Relaxed surfaces of Ag2CuSbSe4 (I-42m)

Miller indices refer to the conventional cell with roughly a = 5.8 Å, c = 12.5 Å. A slab's termination, or an adsorbate's site, needn't be the most stable one. Unless it was free, the lattice is the bulk crystal's, which may come from another functional.

A (101) slab (12 Ag, 6 Cu, 6 Sb and 24 Se atoms), relaxed in r2SCAN+rVV10:
48
Lattice="5.7089 0 0 0 13.6771 0 0 0 29.9634" pbc="T T F"
Se 0.896 4.709 7.584
Se 4.276 11.785 7.914
Cu 0.061 13.385 8.502
Se 4.268 7.525 8.761
Se 1.853 1.012 8.93
Ag 2.628 3.697 9.005
Ag 5.329 9.776 9.279
Sb 5.705 5.667 9.676
Sb 2.88 12.508 9.9
Ag 0.115 1.478 10.813
Se 4.368 3.739 10.77
Se 1.523 10.51 10.797
Ag 3.18 8.405 10.933
Se 1.544 6.417 11.613
Se 4.42 13.208 11.824
Cu 2.833 4.561 12.452
Cu 0.036 11.327 12.511
Se 1.418 2.652 12.921
Se 4.367 9.436 13.067
Ag 5.617 7.161 13.479
Ag 2.773 0.558 13.607
Se 1.41 12.094 14.32
Se 4.121 5.238 14.372
Sb 5.685 3.284 14.944
Sb 2.83 10.083 15.02
Se 4.265 1.273 15.644
Se 1.266 8.129 15.592
Ag 5.628 12.809 16.356
Ag 2.763 6.206 16.485
Se 1.512 3.931 16.896
Se 4.272 10.715 17.042
Cu 2.891 2.04 17.452
Cu 5.688 8.806 17.511
Se 1.566 0.159 18.139
Se 4.398 6.949 18.351
Ag 0.326 4.962 19.03
Se 4.378 2.857 19.166
Se 1.513 9.628 19.193
Ag 2.969 11.889 19.151
Sb 0.025 0.859 20.063
Sb 2.851 7.7 20.287
Ag 2.474 3.591 20.685
Ag 5.482 9.67 20.959
Se 4.707 12.355 21.033
Se 1.414 5.842 21.202
Cu 2.916 13.659 21.462
Se 1.421 1.582 22.049
Se 3.751 8.658 22.379

A (101) slab (6 Ag, 3 Cu, 3 Sb and 12 Se atoms), relaxed in r2SCAN+rVV10 with the first 10 atoms held:
24
Lattice="5.7089 0 0 -2.8545 6.8386 0 0 0 29.4246" pbc="T T F"
Se 4.209 1.322 11.849
Ag 2.854 6.088 12.388
Se 1.5 3.954 13.058
Cu 2.854 2.073 13.685
Se 1.5 0.191 14.311
Ag 0 4.896 14.982
Se 4.209 2.823 15.521
Sb 0 0.881 16.279
Se 1.355 5.778 17.037
Ag 2.854 3.705 17.576
Se 1.395 6.186 7.37
Ag 0.272 0.836 8.312
Cu 2.52 4.932 8.92
Se 1.692 2.649 9.282
Ag 3.353 0.353 9.543
Se -1.361 5.338 10.322
Sb 0.003 3.273 11.111
Se 1.381 1.65 18.307
Cu -0.015 6.64 18.826
Se -1.366 4.781 19.374
Ag -0.428 2.527 20.189
Se 3.982 0.38 20.811
Sb 2.806 5.369 21.45
Se 1.598 3.217 21.667

A (110) slab (6 Ag, 3 Cu, 3 Sb and 12 Se atoms), relaxed in r2SCAN+rVV10 with the first 8 atoms held:
24
Lattice="7.4104 0 0 -3.0123 6.7705 0 0 0 24.5944" pbc="T T F"
Cu 0 0 11.237
Se -0.171 2.396 11.237
Sb 2.199 3.385 11.237
Se 2.14 5.953 11.237
Se -1.798 5.981 13.153
Ag 3.705 0 13.255
Ag -1.506 3.385 13.255
Se 3.414 2.596 13.358
Se -0.041 2.418 7.074
Se 2.173 5.825 7.074
Sb -2.761 6.607 7.079
Cu 1.892 3.585 7.737
Ag -1.387 3.388 9.059
Ag 0.739 6.661 9.059
Se 3.486 2.549 9.158
Se -1.765 5.96 9.404
Se -0.003 2.533 15.295
Se 2.083 5.744 15.295
Sb -2.951 6.73 15.285
Cu 2.344 3.291 15.437
Ag 3.635 0.675 16.51
Ag 5.259 3.175 16.51
Se -1.488 5.781 17.072
Se 3.063 2.824 17.603

A (102) slab (10 Ag, 5 Cu, 5 Sb and 20 Se atoms), relaxed in r2SCAN+rVV10:
40
Lattice="5.7089 0 0 0 16.8772 0 0 0 23.0571" pbc="T T F"
Se 1.504 3.83 7.008
Se 1.941 12.431 7.016
Sb 3.098 1.841 7.249
Se 1.228 0.083 7.495
Se 1.354 8.411 7.456
Ag 2.338 14.722 7.897
Ag 2.312 6.023 7.968
Cu 2.431 10.438 7.975
Ag 0.445 12.731 9.072
Ag 0.204 4.107 9.217
Se 4.345 10.694 9.262
Se 4.458 14.903 9.434
Cu 5.681 0.114 9.512
Sb 5.658 8.462 9.532
Se 4.296 2.053 9.568
Se 4.321 6.276 9.588
Ag 2.797 10.748 11.375
Se 1.329 0.116 11.484
Se 1.534 4.531 11.485
Cu 2.916 6.507 11.529
Sb 2.932 14.946 11.529
Se 1.534 8.484 11.572
Se 1.329 12.899 11.573
Ag 2.797 2.266 11.683
Sb 5.658 4.553 13.525
Se 4.321 6.739 13.469
Se 4.296 10.962 13.489
Cu 5.681 12.901 13.546
Se 4.458 14.99 13.623
Se 4.345 2.321 13.795
Ag 0.204 8.908 13.84
Ag 0.445 0.284 13.985
Cu 2.431 2.577 15.082
Ag 2.312 6.992 15.089
Ag 2.338 15.171 15.16
Se 1.354 4.604 15.601
Se 1.228 12.932 15.563
Sb 3.098 11.174 15.808
Se 1.941 0.584 16.041
Se 1.504 9.185 16.049

A (001) slab (6 Ag, 3 Cu, 3 Sb and 12 Se atoms), relaxed in r2SCAN+rVV10:
24
Lattice="5.7089 0 0 0 5.7089 0 0 0 33.043" pbc="T T F"
Ag 0 2.854 8.49
Se 4.026 1.147 8.833
Se 1.683 4.562 8.833
Cu 0 0 10.205
Sb 2.854 2.854 10.358
Se 1.271 1.39 11.759
Se 4.438 4.319 11.759
Ag 2.854 0 13.296
Ag 0 2.854 13.532
Se 4.17 1.458 15.074
Se 1.539 4.25 15.074
Sb 0 0 16.522
Cu 2.854 2.854 16.522
Se 1.539 1.458 17.969
Se 4.17 4.25 17.969
Ag 0 2.854 19.511
Ag 2.854 0 19.747
Se 4.438 1.39 21.284
Se 1.271 4.319 21.284
Sb 2.854 2.854 22.685
Cu 0 0 22.838
Se 1.683 1.147 24.21
Se 4.026 4.562 24.21
Ag 0 2.854 24.553

A (111) slab (12 Ag, 6 Cu, 6 Sb and 24 Se atoms), relaxed in r2SCAN+rVV10 with the first 19 atoms held:
48
Lattice="8.0736 0 0 -4.0368 13.0678 0 0 0 25.568" pbc="T T F"
Cu 0 7.157 10.689
Sb 4.037 7.157 10.689
Se 4.037 2.033 11.039
Se 0 1.97 11.234
Ag 2.018 3.579 11.649
Ag 6.055 3.579 11.649
Se -2.121 11.69 12.161
Se 2.121 11.69 12.161
Cu 0 0 12.609
Sb 4.037 0 12.609
Se 0 7.943 12.959
Se 4.037 7.88 13.154
Ag -2.018 9.489 13.569
Ag 2.018 9.489 13.569
Se 2.121 4.533 14.081
Se 5.953 4.533 14.081
Sb 0 5.91 14.529
Cu 4.037 5.91 14.529
Se 0 0.786 14.879
Se 4.037 2.706 6.961
Se 0 3.393 7.63
Se -1.977 12.888 8.252
Se 1.977 12.888 8.252
Ag 2.533 4.002 8.447
Ag 5.541 4.002 8.447
Cu 4.037 1.164 8.726
Sb 0 1.179 8.807
Se 4.037 9.233 9.249
Se 0 9.065 9.381
Ag -1.894 10.691 9.7
Ag 1.894 10.691 9.7
Se 1.915 5.791 10.172
Se 6.159 5.791 10.172
Se 4.037 0.965 15.017
Ag 1.879 2.428 15.718
Ag 6.195 2.428 15.718
Cu 0 11.846 15.78
Se -1.97 10.583 16.024
Se 1.97 10.583 16.024
Ag -2.04 8.15 16.685
Ag 2.04 8.15 16.685
Sb 4.037 12.064 16.717
Se 4.037 6.558 16.804
Se 0 6.547 17.029
Cu 0 4.282 17.801
Se 2.032 3.172 18.186
Se 6.041 3.172 18.186
Sb 4.037 4.733 18.687

A (211) slab (20 Ag, 10 Cu, 10 Sb and 40 Se atoms), relaxed in r2SCAN+rVV10 with the first 32 atoms held:
80
Lattice="10.9589 0 0 -1.0998 14.7799 0 0 0 26.9044" pbc="T T F"
Se 0.977 6.286 11.142
Se 0.427 13.675 11.142
Sb 7.435 4.964 11.38
Sb 6.885 12.353 11.38
Se 8.726 0.005 11.746
Se 8.176 7.395 11.746
Ag 3.443 6.177 12.005
Ag 2.893 13.567 12.005
Se 4.577 1.328 12.202
Se 4.027 8.718 12.202
Cu 0 0 12.631
Cu -0.55 7.39 12.631
Se 0.59 2.309 12.933
Se 0.04 9.699 12.933
Ag 6.966 1.213 13.256
Ag 6.417 8.603 13.256
Se 7.475 3.748 13.642
Se 6.925 11.138 13.642
Sb 2.974 2.426 13.881
Sb 2.424 9.816 13.881
Se 3.715 4.858 14.247
Se 3.165 12.248 14.247
Ag 9.94 3.64 14.506
Ag 9.391 11.03 14.506
Se -0.434 6.18 14.703
Se -0.984 13.57 14.703
Cu 5.948 4.853 15.132
Cu 5.398 12.243 15.132
Se 6.538 7.162 15.434
Se 5.988 14.551 15.434
Ag 1.956 6.066 15.757
Ag 1.406 13.456 15.757
Se 10.506 0.012 7.621
Se 2.26 13.556 7.633
Se 10.028 7.321 7.852
Se 5.648 9.116 8.449
Se 6.308 1.781 8.489
Cu 8.924 12.886 8.72
Sb 1.466 7.441 8.822
Sb 1.762 0.124 8.895
Cu 9.734 5.383 9.001
Ag 4.352 14.311 9.006
Ag 8.441 0.539 9.146
Se 2.391 2.568 9.092
Se 1.782 9.954 9.15
Ag 7.947 8.209 9.151
Ag 5.056 6.984 9.48
Se 8.436 10.986 9.832
Se 8.939 3.468 9.911
Cu 4.605 2.313 9.965
Cu 4.004 9.765 9.975
Se 4.531 12.172 10.41
Se 5.052 4.706 10.499
Ag 0.572 3.735 10.61
Ag -0.007 11.1 10.637
Se 2.798 8.496 15.978
Se 3.191 1.17 16.115
Sb 8.959 7.389 16.325
Sb 8.374 14.733 16.339
Se 10.079 9.682 16.815
Se 10.179 2.378 16.853
Cu 1.534 2.54 16.968
Se 5.836 3.69 17.211
Ag 5.244 8.603 17.159
Se 5.672 11.138 17.223
Ag 5.659 1.032 17.259
Ag 8.349 4.028 17.548
Ag 8.262 11.316 17.545
Cu 1.407 9.37 17.732
Se 1.893 11.708 17.771
Se 1.927 4.573 18.024
Ag -0.205 12.881 18.289
Se 9.062 6.282 18.574
Ag 0.609 6.805 18.611
Se 8.453 13.731 18.646
Sb 4.263 4.634 19.067
Sb 4.116 12.033 19.182
Se 4.461 7.315 19.281
Se 4.228 14.478 19.404
Se 2.319 8.317 19.688

A (112) slab (8 Ag, 4 Cu, 4 Sb and 16 Se atoms), relaxed in r2SCAN+rVV10 with the first 16 atoms held:
32
Lattice="7.4104 0 0 0 8.0736 0 0 0 25.5452" pbc="T T F"
Se 2.37 4.037 10.585
Se 2.258 0 10.757
Se 6.196 1.916 10.786
Se 6.196 6.158 10.786
Cu 0 0 11.575
Ag 3.705 2.018 11.575
Sb 0 4.037 11.575
Ag 3.705 6.055 11.575
Se 0.171 0 13.971
Se 0.059 4.037 14.142
Se 3.997 2.121 14.171
Se 3.997 5.953 14.171
Sb 5.211 0 14.96
Ag 1.506 2.018 14.96
Cu 5.211 4.037 14.96
Ag 1.506 6.055 14.96
Se 4.598 0 7.334
Se 1.046 2.088 7.322
Se 1.046 5.986 7.322
Se 4.427 4.037 7.472
Ag 5.93 2.112 8.132
Cu 2.215 4.037 8.148
Ag 5.93 5.962 8.132
Sb 2.214 0 8.188
Se 5.288 4.037 17.331
Se 5.48 0 17.538
Se 1.991 1.993 17.639
Ag 6.925 2.143 17.649
Ag 6.925 5.931 17.649
Se 1.991 6.08 17.639
Cu 3.18 0 17.782
Sb 3.152 4.037 18.743

A (213) slab (10 Ag, 5 Cu, 5 Sb and 20 Se atoms), relaxed in r2SCAN+rVV10 with the first 16 atoms held:
40
Lattice="7.4104 0 0 2.1991 12.5747 0 0 0 24.9684" pbc="T T F"
Se 3.997 9.119 10.515
Sb 5.211 6.864 10.704
Se 7.47 10.972 11.004
Ag 8.917 8.808 11.248
Se 1.798 0.235 11.547
Cu 5.211 10.752 11.791
Se 5.382 2.331 11.925
Ag 6.717 0.121 12.335
Se 1.798 4.32 12.689
Sb 3.012 2.065 12.878
Se 5.271 6.173 13.177
Ag 6.717 4.009 13.421
Se 1.798 8.011 13.721
Cu 3.012 5.953 13.965
Se 5.382 10.107 14.099
Ag 6.717 7.897 14.508
Se 6.617 10.18 7.16
Se 2.581 12.216 7.679
Se 4.159 1.525 8.273
Ag 4.326 10.498 8.37
Sb 7.658 11.972 8.626
Se 7.442 3.369 8.667
Cu 7.268 8.619 8.673
Ag 1.641 1.457 9.142
Se 4.152 5.181 9.158
Cu 5.347 3.119 9.617
Se 7.681 6.819 9.968
Ag 1.893 4.325 10.051
Se 9.236 12.165 14.93
Sb 3.016 9.865 15.104
Ag 6.753 11.968 15.083
Se 3.179 1.514 15.421
Cu 0.876 1.42 15.589
Se 7.086 3.352 15.97
Ag 4.605 3.592 16.054
Se 3.086 5.557 16.321
Se 7.199 7.337 17.069
Ag 4.698 7.482 17.085
Se 3.204 9.511 17.501
Sb 8.253 5.103 17.56

A (103) slab (16 Ag, 8 Cu, 8 Sb and 32 Se atoms), relaxed in r2SCAN+rVV10 with the first 22 atoms held:
64
Lattice="5.7089 0 0 0 21.1612 0 0 0 27.8121" pbc="T T F"
Se 4.354 5.352 11.853
Se 1.5 15.933 11.853
Cu 0 7.3 12.23
Cu 2.854 17.88 12.23
Se 4.354 9.247 12.606
Se 1.5 19.828 12.606
Ag 2.854 0.854 13.068
Ag 0 11.435 13.068
Se 1.355 2.925 13.614
Se 4.209 13.506 13.614
Sb 2.854 4.99 13.906
Sb 0 15.57 13.906
Se 1.355 7.054 14.198
Se 4.209 17.635 14.198
Ag 2.854 9.125 14.744
Ag 0 19.705 14.744
Se 4.354 0.732 15.206
Se 1.5 11.313 15.206
Cu 0 2.679 15.583
Cu 2.854 13.26 15.583
Se 4.354 4.627 15.959
Se 1.5 15.207 15.959
Se 4.898 5.846 7.412
Se 1.921 15.624 7.938
Sb 5.183 3.56 8.395
Se 3.991 10.246 8.496
Se 1.262 20.487 8.523
Se 3.842 14.442 8.688
Ag 2.059 18.023 8.727
Ag 5.191 8.008 8.846
Se 1.913 3.35 9.208
Ag 3.19 5.749 9.407
Cu 2.453 1.061 9.557
Ag 5.707 15.881 9.721
Cu 5.528 11.307 9.775
Se 4.237 18.05 10.292
Se 1.489 7.53 10.35
Sb 5.629 20.143 10.626
Sb 2.746 9.766 10.673
Se 4.329 1.179 10.93
Se 1.552 12.036 11.015
Ag 0.228 3.368 11.242
Ag 3.577 14.176 11.193
Ag 0.723 6.384 16.619
Ag 3.082 17.192 16.57
Se 4.406 8.523 16.797
Se 1.475 19.38 16.882
Sb 5.6 10.793 17.139
Sb 2.774 0.417 17.186
Se 1.383 2.51 17.52
Se 4.343 13.029 17.462
Cu 2.673 9.252 18.037
Ag 2.853 4.678 18.091
Cu 5.307 19.498 18.255
Ag 0.336 14.811 18.405
Se 4.768 17.21 18.604
Ag 2.337 12.551 18.966
Ag 4.914 2.537 19.085
Se 0.987 6.118 19.124
Se 4.117 0.072 19.289
Se 1.137 10.313 19.316
Sb 2.329 16.999 19.417
Se 4.775 4.935 19.874
Se 2.044 14.714 20.4

A (114) slab (10 Ag, 5 Cu, 5 Sb and 20 Se atoms), relaxed in r2SCAN+rVV10 with the first 12 atoms held:
40
Lattice="8.0736 0 0 4.0368 10.1883 0 0 0 26.7112" pbc="T T F"
Ag 6.055 7.285 12.124
Ag 10.092 7.285 12.124
Se 5.953 9.896 12.208
Se 10.194 9.896 12.208
Se 4.037 3.156 13.21
Se 8.074 2.993 13.335
Sb 4.037 0.591 13.356
Cu 8.074 0.591 13.356
Ag 2.018 4.086 14.587
Ag 6.055 4.086 14.587
Se 6.158 6.697 14.67
Se 9.99 6.697 14.67
Se 5.921 6.668 7.172
Se 9.953 6.42 7.368
Se 7.937 9.556 7.845
Ag 5.945 4.474 8.261
Cu 7.986 7.284 8.44
Sb 3.875 7.218 8.595
Se 3.918 9.693 8.952
Se 2.152 2.895 9.628
Ag 2.416 0.142 9.692
Ag 9.436 9.972 9.75
Se 6.059 2.639 9.88
Se 8.065 6.35 10.735
Cu 4.07 3.708 10.799
Sb 8.187 3.752 10.874
Se 4.047 6.117 10.94
Se 7.914 0.041 15.67
Sb 4.004 7.667 15.763
Se 8.035 9.864 15.762
Cu 8.059 7.341 15.966
Ag 2.005 1.224 16.361
Ag 5.76 1.371 16.497
Se 2.309 3.576 17.232
Se 6.186 3.712 17.255
Cu 4.232 4.919 17.733
Se 3.724 7.161 18.248
Se 8.558 6.932 18.276
Ag 6.148 7.111 18.358
Sb 8.348 4.379 18.626

A (116) slab (12 Ag, 6 Cu, 6 Sb and 24 Se atoms), relaxed in r2SCAN+rVV10 with the first 20 atoms held:
48
Lattice="8.0736 0 0 0 13.6118 0 0 0 27.3008" pbc="T T F"
Se 0 5.385 11.206
Se 4.037 5.203 11.3
Se 1.916 12.196 11.44
Se 6.158 12.196 11.44
Ag 2.018 6.051 12.729
Ag 6.055 6.051 12.729
Cu 0 12.857 12.729
Sb 4.037 12.857 12.729
Se 4.037 1.794 13.049
Se 0 1.612 13.143
Se 2.121 8.604 13.283
Se 5.953 8.604 13.283
Ag 2.018 2.46 14.572
Ag 6.055 2.46 14.572
Sb 0 9.266 14.572
Cu 4.037 9.266 14.572
Se 0 11.814 14.892
Se 4.037 11.632 14.986
Se 1.916 5.013 15.126
Se 6.158 5.013 15.126
Se 5.932 6.381 7.769
Se 1.885 6.28 7.85
Ag 5.905 4.036 8.51
Se 7.981 9.144 8.956
Cu 7.995 6.798 9.12
Sb 3.884 6.745 9.238
Se 2.069 2.814 9.262
Se 6.042 1.881 9.683
Ag 2.334 0.529 10.031
Se 3.97 9.109 10.043
Cu 4.041 2.814 10.747
Sb 0.03 2.863 10.854
Ag 1.438 9.312 10.891
Ag 6.518 9.48 10.928
Ag 2.033 12.965 15.935
Ag 5.998 13.059 15.868
Sb 4.039 5.81 16.325
Cu 0.007 5.735 16.452
Se 7.696 8.142 16.848
Se 4.399 8.311 16.764
Se 2.288 1.547 17.098
Se 6.19 1.611 17.126
Ag 2.01 8.363 17.146
Cu 4.247 2.742 17.776
Sb 0.254 2.157 18.596
Se 0.507 4.717 18.625
Se 3.755 4.86 18.676
Ag 6.179 4.882 18.797
